Relaxed point defects in NdAlO3 (R-3c)

Each is one defect in a periodic cell, named by the atoms that it adds and removes. Nearby atoms may have rearranged, and its site needn't be the most stable one. Unless it was free, the lattice is the bulk crystal's, which may come from another functional.

One O vacancy (Al16Nd16O47, charge +2), loosely relaxed in r2SCAN:
79
Lattice="-5.3349 3.0801 8.6098 -5.3349 -3.0801 -8.6098 0 -6.1602 8.6098" pbc="T T T"
Nd -5.416 -3.084 -5.384
Al -5.332 -6.15 -4.301
O -3.835 -2.58 -3.332
O -5.598 -4.636 -3.216
O -6.536 -2.096 -3.228
Al -5.333 -3.095 -2.165
Nd -5.355 -6.16 -1.081
O -4.117 -4.057 -1.093
O -6.795 -3.632 -1.073
Nd -8.017 -1.561 -1.139
O -5.105 -1.55 -1.057
Nd -2.684 -1.524 -1.018
Al -5.333 -9.225 0.007
Al -2.679 -4.607 -0.001
O -5.597 -7.692 1.066
O -3.898 -5.583 1.064
O -6.558 -5.166 1.091
O -8.278 -3.114 1.05
Nd -5.312 -3.09 1.064
O -2.908 -3.076 1.07
O -1.202 -0.986 1.069
O -3.872 -0.567 1.062
O -6.571 -0.888 1.231
O -9.166 -0.501 1.173
Al -5.33 -6.169 2.145
Al -8.035 -1.689 2.055
Al -2.656 -1.549 2.148
O -4.054 -7.243 3.177
O -6.758 -6.733 3.246
Nd -8 -4.669 3.229
O -5.089 -4.632 3.238
Nd -2.668 -4.579 3.222
O -1.427 -2.505 3.211
O -4.114 -2.123 3.219
Nd -5.188 0.004 3.225
O -2.491 0.003 3.222
O -6.827 -2.435 3.26
O -9.385 -1.987 3.284
Al -7.99 -7.693 4.304
Al -5.333 -3.078 4.31
Al -2.701 -7.551 4.4
O -6.571 0.878 5.212
O -8.244 -6.172 5.389
Nd -5.38 -6.117 5.411
O -2.941 -6.136 5.416
O -6.575 -4.055 5.367
O -1.224 -4.082 5.357
O -9.232 -3.662 5.386
O -3.886 -3.639 5.39
O -5.557 -1.564 5.397
Nd -2.663 -1.558 5.401
O -3.875 0.562 5.384
Nd -7.985 -1.608 5.461
Al -5.341 -0.017 6.437
Al -8.013 -4.633 6.452
Al -2.669 -4.61 6.462
O -6.795 -5.621 7.533
O -1.462 -5.599 7.533
O -9.45 -5.177 7.549
O -4.124 -5.175 7.542
O -7.754 -3.077 7.528
Nd -5.299 -3.085 7.531
O -2.419 -3.074 7.526
O -4.126 -0.978 7.525
O -6.792 -0.535 7.531
O -5.106 1.559 7.501
Al -5.341 -6.143 8.626
Al -2.669 -1.548 8.601
Nd -7.981 -4.546 9.602
O -5.561 -4.604 9.675
Nd -2.67 -4.597 9.661
O -3.889 -2.526 9.666
O -6.571 -2.107 9.688
Nd -5.383 -0.036 9.653
Al -5.333 -3.082 10.75
O -4.113 -4.03 11.847
O -6.826 -3.715 11.808
O -5.084 -1.518 11.815
Nd -5.313 -3.061 13.996

One O vacancy (Al40Nd40O119), relaxed in r2SCAN:
199
Lattice="-2.6674 -4.6201 12.9146 8.0023 7.7002 8.6098 -13.3372 1.54 4.3049" pbc="T T T"
Al -0.001 0.002 0.002
Nd -5.332 0.004 3.232
O -2.408 0.002 3.228
Nd 0.016 0.002 3.23
O 1.22 2.091 3.22
Al -2.665 1.54 4.305
Al -7.999 1.55 4.307
Nd -2.666 -1.537 5.382
O -3.874 0.546 5.378
O -9.218 0.576 5.402
O -11.879 0.995 5.404
O -6.541 0.995 5.383
O -1.206 0.993 5.386
Nd -5.335 3.078 5.388
O -2.924 3.081 5.382
Nd -0.002 3.081 5.384
O 2.413 3.075 5.383
Al -5.337 0.006 6.462
Al -0.001 -0.001 6.457
Al -2.666 4.622 6.458
Al 2.67 4.619 6.458
O -4.128 -0.994 7.533
O -6.796 -0.538 7.54
O -1.458 -0.547 7.538
Nd -8.046 1.543 7.535
O -5.057 1.542 7.534
Nd -2.661 1.541 7.534
O 0.266 1.543 7.527
O -6.795 3.624 7.53
O -1.458 3.629 7.533
O 3.872 3.626 7.536
O -9.456 4.057 7.536
O -4.128 4.078 7.536
O 1.206 4.077 7.533
O 2.929 6.16 7.534
Nd 5.336 6.162 7.535
Al -7.994 -1.536 8.615
Al -2.667 -1.54 8.611
Al -10.673 3.089 8.612
Al -5.336 3.077 8.608
Al 0.004 3.082 8.61
O -3.87 -2.535 9.686
O -6.535 -2.089 9.687
O -1.206 -2.088 9.69
O -13.594 -0.002 9.689
Nd -10.667 0.006 9.673
O -8.256 -0.007 9.695
Nd -5.336 0.003 9.682
O -2.926 0.001 9.687
Nd 0.002 -0.002 9.69
O -11.879 2.087 9.664
O -6.541 2.088 9.687
O -1.202 2.087 9.683
O -9.217 2.506 9.667
O -3.872 2.536 9.691
O 1.466 2.533 9.684
Nd -7.998 4.61 9.683
O -5.595 4.62 9.687
Nd -2.667 4.62 9.687
O -0.256 4.621 9.689
Nd 2.669 4.622 9.688
O 5.078 4.619 9.69
O -3.869 6.707 9.69
O 1.463 6.71 9.69
O 6.798 6.706 9.683
O -1.203 7.158 9.69
O 4.131 7.153 9.687
Al -5.332 -3.079 10.764
Al -7.999 1.533 10.763
Al -2.665 1.542 10.763
Al -5.333 6.16 10.764
Al 0.001 6.162 10.766
Al 5.338 6.163 10.764
Nd -13.333 -1.537 11.84
O -10.405 -1.547 11.849
Nd -8 -1.537 11.84
O -5.072 -1.539 11.839
Nd -2.663 -1.538 11.839
O -12.126 0.552 11.834
O -6.793 0.55 11.843
O -1.459 0.55 11.837
O -9.458 0.996 11.845
O -4.126 0.996 11.842
O 1.209 0.999 11.844
Nd -10.667 3.076 11.847
O -7.75 3.084 11.827
Nd -5.333 3.08 11.836
O -2.404 3.083 11.84
Nd 0.003 3.083 11.841
O 2.93 3.084 11.837
O -4.13 5.166 11.841
O 1.206 5.17 11.841
O -6.797 5.616 11.841
O -1.464 5.619 11.839
O 3.874 5.616 11.842
O -5.07 7.7 11.845
Nd -2.664 7.708 11.832
O 0.253 7.7 11.851
Al -10.666 0 12.913
Al -5.331 0.001 12.915
Al 0.002 0.001 12.915
Al -8.002 4.621 12.914
Al -2.665 4.623 12.916
Al 2.669 4.622 12.917
Nd -10.668 -3.076 13.99
O -8.258 -3.079 13.992
Nd -5.334 -3.081 13.994
O -2.924 -3.079 13.993
O -11.876 -0.992 13.986
O -6.536 -0.994 13.99
O -1.206 -0.989 13.987
O -9.206 -0.545 13.995
O -3.871 -0.545 13.994
O -10.927 1.54 13.993
Nd -7.999 1.538 13.993
O -5.59 1.541 13.994
Nd -2.665 1.541 13.991
O -0.257 1.543 13.993
Nd 2.67 1.541 13.991
O -9.204 3.623 13.989
O -3.867 3.629 13.993
O 1.466 3.626 13.992
O -6.538 4.07 13.987
O -1.2 4.082 13.992
O 4.132 4.076 13.993
Nd -5.339 6.159 13.99
O -2.922 6.166 13.993
Nd 0.006 6.172 13.996
O 2.408 6.162 13.994
Al -13.335 -1.537 15.07
Al -7.998 -1.538 15.068
Al -2.665 -1.536 15.064
Al -10.667 3.082 15.069
Al -5.331 3.081 15.068
Al 0.002 3.085 15.067
Al -2.672 7.694 15.067
O -12.126 -2.53 16.14
O -6.792 -2.53 16.143
O -9.46 -2.086 16.143
O -4.121 -2.085 16.148
O -13.072 0.012 16.132
Nd -10.667 0.001 16.143
O -7.739 0.003 16.143
Nd -5.332 0.001 16.144
O -2.402 0.001 16.144
Nd 0.006 0.001 16.138
O -9.462 2.088 16.144
O -4.126 2.088 16.145
O 1.206 2.088 16.146
O -6.794 2.539 16.145
O -1.46 2.538 16.145
O 3.873 2.534 16.145
Nd -8 4.622 16.145
O -5.071 4.624 16.141
O 0.26 4.627 16.142
Nd 2.671 4.622 16.145
O 5.598 4.62 16.144
O -6.791 6.709 16.142
O -1.455 6.728 16.145
O -14.795 -2.088 16.151
Nd -2.662 4.622 16.15
O -4.117 7.154 16.154
Al -7.998 1.542 17.22
Al -2.663 1.541 17.22
Al 2.669 1.539 17.223
Al -5.334 6.158 17.225
Nd -13.335 -1.544 18.311
O -10.923 -1.533 18.291
O -9.202 0.549 18.296
O -3.868 0.546 18.296
O 1.468 0.54 18.296
O -11.875 0.995 18.302
O -6.535 0.996 18.297
O -1.199 0.992 18.294
O -8.26 3.081 18.298
Nd -5.331 3.081 18.298
O -2.923 3.079 18.298
Nd 0.001 3.081 18.299
O 2.409 3.078 18.299
O -6.539 5.164 18.295
O -1.204 5.167 18.291
O -3.874 5.61 18.3
Al -10.661 -0.001 19.369
Al -8 4.621 19.374
Al -2.665 4.622 19.374
Nd -8 1.541 20.449
O -5.073 1.542 20.45
Nd -2.664 1.542 20.45
O -6.795 3.626 20.449
O -1.458 3.626 20.447
O 3.876 3.628 20.448
O -10.411 1.538 20.45
O -4.128 4.074 20.451
O 1.208 4.076 20.451
Al -5.332 3.081 21.526
Al 0.003 3.081 21.526
O -9.203 2.535 22.604
Nd -8 4.622 22.601
O -5.593 4.62 22.604

One O vacancy (Al40Nd40O119, charge +1, atomic moments summing to 0.4 μB), relaxed in r2SCAN:
199
Lattice="-2.6674 -4.6201 12.9146 8.0023 7.7002 8.6098 -13.3372 1.54 4.3049" pbc="T T T"
Nd -5.329 0.002 3.23
O -2.419 0 3.23
Nd -0.03 -0.001 3.23
O 1.251 2.041 3.201
Al -13.328 1.544 4.317
Al -2.665 1.539 4.307
Al -7.998 1.55 4.312
Nd -2.668 -1.542 5.388
O -3.87 0.55 5.384
O -9.224 0.59 5.446
O -6.542 0.995 5.388
O -1.198 0.988 5.383
Nd -5.326 3.084 5.38
O -2.913 3.08 5.382
Nd -0.03 3.096 5.398
O 2.397 3.094 5.401
O -11.847 1.027 5.452
Al 0.008 -0.006 6.448
Al -5.33 0.001 6.46
Al -2.667 4.623 6.46
Al 2.668 4.632 6.468
O -4.124 -0.993 7.533
O -6.795 -0.545 7.538
O -1.45 -0.546 7.54
Nd -7.977 1.541 7.534
O -5.076 1.541 7.534
Nd -2.667 1.536 7.537
O 0.283 1.544 7.506
O -6.795 3.628 7.532
O -1.454 3.624 7.528
O 3.872 3.632 7.538
O -9.475 4.025 7.524
O -4.127 4.075 7.536
O 1.206 4.084 7.543
O 2.929 6.166 7.539
Nd 5.336 6.167 7.534
Al -7.996 -1.536 8.615
Al -2.663 -1.542 8.611
Al -5.33 3.08 8.609
Al 0.006 3.081 8.608
Al -10.685 3.169 8.667
O -11.849 2.051 9.616
O -9.225 2.485 9.619
O -3.869 -2.534 9.686
O -6.536 -2.096 9.685
O -1.203 -2.091 9.693
O -13.596 -0.008 9.693
Nd -10.659 -0.039 9.731
O -8.247 -0.012 9.7
Nd -5.328 -0.003 9.69
O -2.922 -0.003 9.686
Nd 0 -0.003 9.686
O -6.543 2.085 9.68
O -1.199 2.08 9.672
O -3.872 2.53 9.688
O 1.469 2.528 9.681
Nd -7.985 4.619 9.69
O -5.595 4.619 9.685
Nd -2.664 4.617 9.687
O -0.256 4.618 9.693
Nd 2.671 4.625 9.69
O 5.089 4.616 9.692
O -3.867 6.71 9.694
O 1.462 6.716 9.697
O 6.805 6.708 9.688
O 4.133 7.149 9.689
O -1.203 7.159 9.696
Al -5.328 -3.082 10.764
Al -8 1.53 10.757
Al -2.661 1.536 10.759
Al -5.327 6.158 10.766
Al 0.001 6.159 10.769
Al 5.337 6.16 10.765
O -10.404 -1.536 11.835
Nd -7.987 -1.543 11.847
O -5.075 -1.54 11.839
Nd -2.668 -1.537 11.835
O -1.452 0.546 11.831
O -12.119 0.552 11.828
O -6.79 0.557 11.843
O -9.459 0.997 11.84
O -4.121 0.989 11.843
O 1.215 0.993 11.843
O -7.765 3.091 11.804
Nd -5.335 3.069 11.836
O -2.398 3.074 11.833
Nd 0.007 3.081 11.837
O 2.929 3.082 11.837
O -4.131 5.152 11.832
O 1.208 5.171 11.844
O -6.792 5.616 11.845
O -1.464 5.614 11.841
O 3.879 5.611 11.843
Nd -2.658 7.702 11.804
Nd -10.659 3.08 11.875
O -5.053 7.696 11.866
O 0.242 7.695 11.869
Al -10.664 0 12.919
Al -5.329 -0.001 12.918
Al 0.005 0.007 12.912
Al -8.006 4.619 12.911
Al -2.667 4.607 12.906
Al 2.673 4.619 12.917
Nd -10.66 -3.078 13.992
O -8.254 -3.08 13.995
Nd -5.335 -3.08 13.99
O -2.925 -3.077 13.991
O -11.873 -0.993 13.986
O -6.537 -0.995 13.988
O -1.208 -0.98 13.988
O -3.871 -0.551 14
O -9.205 -0.549 13.993
O -10.926 1.54 13.99
Nd -7.991 1.536 13.996
O -5.588 1.533 13.998
Nd -2.665 1.534 13.986
O -0.251 1.542 13.993
Nd 2.674 1.543 13.991
O -9.206 3.621 13.982
O -3.869 3.617 13.984
O 1.465 3.631 13.993
O -6.543 4.055 13.98
O -1.203 4.078 13.992
O 4.131 4.072 13.996
Nd -5.365 6.139 13.976
O -2.94 6.141 13.978
Nd 0.021 6.16 13.987
O 2.413 6.163 13.993
Al -2.684 7.61 15.011
Al -13.332 -1.54 15.064
Al -7.995 -1.539 15.068
Al -2.658 -1.546 15.066
Al -10.664 3.08 15.071
Al -5.326 3.077 15.065
Al 0.003 3.086 15.064
O -12.124 -2.535 16.144
O -6.789 -2.528 16.145
O -9.456 -2.091 16.144
O -13.069 -0.002 16.147
Nd -10.654 0.004 16.14
O -7.739 0.005 16.142
Nd -5.329 -0.003 16.141
Nd 0.011 0.022 16.134
O -9.455 2.091 16.141
O -4.117 2.089 16.143
O 1.211 2.097 16.146
O -1.453 2.526 16.144
O 3.877 2.526 16.148
O -5.06 4.639 16.124
O 0.246 4.636 16.135
Nd 2.671 4.617 16.148
O 5.598 4.619 16.144
O -6.777 6.714 16.138
O -14.786 -2.091 16.158
O -4.108 -2.095 16.154
O -2.393 -0.018 16.158
O -6.784 2.542 16.15
Nd -7.999 4.622 16.151
Nd -2.656 4.6 16.154
O -1.474 6.76 16.157
O -4.085 7.201 16.174
Al -7.995 1.544 17.222
Al -2.659 1.537 17.223
Al 2.671 1.539 17.227
Al -5.326 6.164 17.222
Nd -13.328 -1.501 18.252
O -10.916 -1.531 18.288
O 1.465 0.54 18.297
O -9.204 0.551 18.297
O -3.872 0.553 18.297
O -11.878 0.992 18.307
O -6.538 0.993 18.299
O -1.2 1 18.302
O -8.258 3.08 18.298
Nd -5.332 3.079 18.298
O -2.919 3.081 18.295
Nd 0.006 3.084 18.303
O 2.415 3.076 18.302
O -6.539 5.164 18.287
O -1.21 5.17 18.287
O -3.877 5.599 18.299
Al -10.663 -0.003 19.369
Al -7.998 4.618 19.373
Al -2.664 4.614 19.376
Nd -8 1.544 20.446
O -6.791 3.628 20.448
O -1.454 3.631 20.449
O 3.886 3.626 20.448
Nd -5.336 6.157 20.449
O -10.422 1.528 20.459
O -5.073 1.54 20.453
Nd -2.663 1.544 20.455
O -4.122 4.072 20.455
O 1.214 4.073 20.454
Al -5.331 3.08 21.524
Al 0.006 3.082 21.529
O -9.201 2.532 22.61
Nd -8.002 4.623 22.601
O -5.59 4.617 22.607
